Relaxed surfaces of Mg2InGa4 (I4/mmm)

Miller indices refer to the conventional cell with roughly a = 8.9 Å, c = 7.1 Å. A slab's termination, or an adsorbate's site, needn't be the most stable one. Unless it was free, the lattice is the bulk crystal's, which may come from another functional.

A (101) slab (16 Ga, 4 In and 8 Mg atoms), relaxed in r2SCAN:
28
Lattice="7.1917 0 0 1.7526 6.9749 0 0 0 24.0055" pbc="T T F"
Ga 4.537 0.259 7.324
Ga 1.357 4.337 7.324
Ga 6.072 4.735 7.499
In 2.514 1.96 7.933
Mg 6.635 1.987 8.055
Mg 3.544 5.951 8.055
Ga 4.499 3.508 9.204
Ga 7.86 6.129 9.203
Mg 3.998 0.782 10.376
Mg 1.733 3.687 10.376
In 0.886 0.691 10.469
Ga 6.147 2.675 11.023
Ga 4.092 5.31 11.023
Ga 6.675 5.205 11.355
Ga 2.269 1.77 12.651
Ga 4.852 1.665 12.982
Ga 2.797 4.3 12.982
In 8.059 6.284 13.536
Mg 7.211 3.288 13.63
Mg 4.946 6.193 13.63
Ga 1.084 0.846 14.803
Ga 4.446 3.467 14.801
Mg 5.4 1.024 15.951
Mg 2.309 4.987 15.951
In 6.431 5.015 16.073
Ga 2.872 2.24 16.506
Ga 7.587 2.638 16.681
Ga 4.407 6.716 16.681

A (100) slab (48 Ga, 12 In and 24 Mg atoms), relaxed in r2SCAN:
84
Lattice="8.8449 0 0 0 14.201 0 0 0 26.8492" pbc="T T F"
Ga 8.836 3.295 6.923
Ga 8.836 5.77 7.087
Ga 8.836 8.308 7.174
Mg 2.782 14.111 7.504
Mg 6.046 14.111 7.504
Mg 2.515 7.028 7.582
Mg 6.313 7.028 7.582
Ga 8.836 14.062 7.824
Ga 1.541 2.135 8.741
Ga 7.287 2.135 8.741
Ga 1.628 9.461 8.737
Ga 7.2 9.461 8.737
Ga 1.484 11.981 8.83
Ga 7.344 11.981 8.83
In 4.414 2.01 8.865
In 4.414 5.066 8.879
In 4.414 8.947 8.883
In 4.414 11.993 8.851
Ga 1.536 4.745 8.969
Ga 7.292 4.745 8.969
Ga 8.836 8.362 10.522
Ga 8.836 1.203 10.607
Ga 8.836 12.883 10.742
Ga 8.836 5.811 10.781
Mg 2.689 7.052 10.811
Mg 6.139 7.052 10.811
Mg 2.688 14.079 10.761
Mg 6.14 14.079 10.761
Mg 1.83 3.41 11.479
Mg 6.998 3.41 11.479
Mg 1.818 10.592 11.454
Mg 7.01 10.592 11.454
Ga 4.414 11.845 11.733
Ga 4.414 2.134 11.764
Ga 4.414 4.749 11.772
Ga 4.414 9.261 11.78
Ga 2.653 1.161 13.405
Ga 6.175 1.161 13.405
In 8.836 1.879 13.404
In 8.836 4.976 13.404
Ga 2.656 5.738 13.405
Ga 6.172 5.738 13.405
Ga 2.63 8.312 13.405
Ga 6.198 8.312 13.405
In 8.836 9.014 13.403
In 8.836 12.118 13.405
Ga 2.687 12.807 13.404
Ga 6.141 12.807 13.404
Ga 4.414 2.134 15.045
Ga 4.414 4.748 15.038
Ga 4.414 9.26 15.03
Ga 4.414 11.845 15.075
Mg 1.829 3.41 15.33
Mg 6.999 3.41 15.33
Mg 1.818 10.589 15.354
Mg 7.01 10.589 15.354
Ga 8.836 5.806 16.027
Mg 2.688 7.052 15.999
Mg 6.14 7.052 15.999
Mg 2.688 14.08 16.047
Mg 6.14 14.08 16.047
Ga 8.836 12.881 16.068
Ga 8.836 1.201 16.201
Ga 8.836 8.358 16.288
Ga 1.537 4.746 17.84
Ga 7.291 4.746 17.84
In 4.414 2.014 17.945
In 4.414 5.07 17.932
In 4.414 8.948 17.927
Ga 1.487 11.978 17.977
In 4.414 11.994 17.957
Ga 7.341 11.978 17.977
Ga 1.538 2.134 18.069
Ga 7.29 2.134 18.069
Ga 1.624 9.459 18.073
Ga 7.204 9.459 18.073
Ga 8.836 14.058 18.981
Mg 2.513 7.03 19.229
Mg 6.315 7.03 19.229
Mg 2.782 14.112 19.303
Mg 6.046 14.112 19.303
Ga 8.836 5.773 19.72
Ga 8.836 8.314 19.652
Ga 8.836 3.298 19.886

A (110) slab (16 Ga, 4 In and 8 Mg atoms), relaxed in r2SCAN:
28
Lattice="7.1005 0 0 3.5503 6.2543 0 0 0 26.8486" pbc="T T F"
In 6.117 5.922 7.67
Mg 3.983 3.955 8.204
Ga 8.61 4.988 8.747
Ga 4.71 1.426 8.942
Ga 6.621 3.244 9.082
Ga 2.105 2.164 9.157
Mg 7.232 0.28 9.716
Mg 7 6.152 10.921
Ga 4.85 4.347 11.278
Ga 9.356 4.32 11.272
Ga 5.745 1.963 11.469
Ga 1.247 1.998 11.635
In 5.258 0.009 13.402
Mg 3.6 2.59 13.358
In 5.393 6.246 13.447
Mg 7.051 3.664 13.49
Ga 9.403 4.257 15.213
Ga 4.905 4.291 15.379
Ga 1.294 1.934 15.577
Ga 5.801 1.908 15.57
Mg 3.65 0.102 15.927
Mg 3.418 5.974 17.133
Ga 8.545 4.09 17.692
Ga 4.03 3.01 17.767
Ga 5.941 4.828 17.907
Ga 2.041 1.267 18.101
Mg 6.668 2.299 18.645
In 4.534 0.333 19.178

A (301) slab (32 Ga, 8 In and 16 Mg atoms), relaxed in r2SCAN with the first 28 atoms held:
56
Lattice="8.8449 0 0 4.4225 11.5324 0 0 0 24.0052" pbc="T T F"
In 8.845 4.756 9.893
Ga 4.422 9.297 9.945
Ga 2.729 5.368 10.147
Ga 6.116 5.368 10.147
Ga 4.422 1.44 10.35
Mg 7.013 10.539 10.311
Mg 10.677 10.539 10.311
Ga 8.845 0.143 10.932
Mg 1.832 2.576 10.972
Mg 7.013 2.576 10.972
Ga 6.116 7.747 11.135
Ga 11.574 7.747 11.135
Ga 4.422 3.819 11.337
In 8.845 8.36 11.389
In 8.845 11.313 12.616
Ga 8.845 4.322 12.668
Ga 1.693 0.394 12.87
Ga 7.151 0.394 12.87
Mg 2.59 5.564 13.033
Mg 6.255 5.564 13.033
Ga 4.422 7.998 13.073
Ga 8.845 6.7 13.655
Mg 7.013 9.134 13.695
Mg 10.677 9.134 13.695
Ga 1.693 2.772 13.858
Ga 7.151 2.772 13.858
In 4.422 3.385 14.112
Ga 4.422 10.376 14.06
In 4.42 10.398 7.217
Ga 7.32 10.41 7.354
Ga 10.363 10.417 7.358
Ga 4.417 2.972 7.53
Ga 8.834 6.313 7.502
Mg 1.869 4.191 7.643
Mg 6.97 4.188 7.643
Ga 4.418 5.503 8.064
Mg 6.179 7.684 8.167
Mg 11.503 7.688 8.17
Ga 2.735 1.243 8.265
Ga 6.106 1.25 8.263
In 8.843 1.77 8.532
Ga 8.841 8.667 8.508
In 4.424 6.371 15.473
Ga 8.848 11.006 15.497
Ga 7.162 6.89 15.743
Ga 10.532 6.898 15.74
Mg 1.765 0.453 15.835
Mg 7.088 0.456 15.838
Ga 8.849 2.638 15.941
Mg 2.554 3.949 16.362
Mg 6.297 3.952 16.362
Ga 4.433 1.827 16.503
Ga 8.851 5.168 16.476
Ga 7.327 9.256 16.647
Ga 10.37 9.263 16.651
In 4.425 9.275 16.788
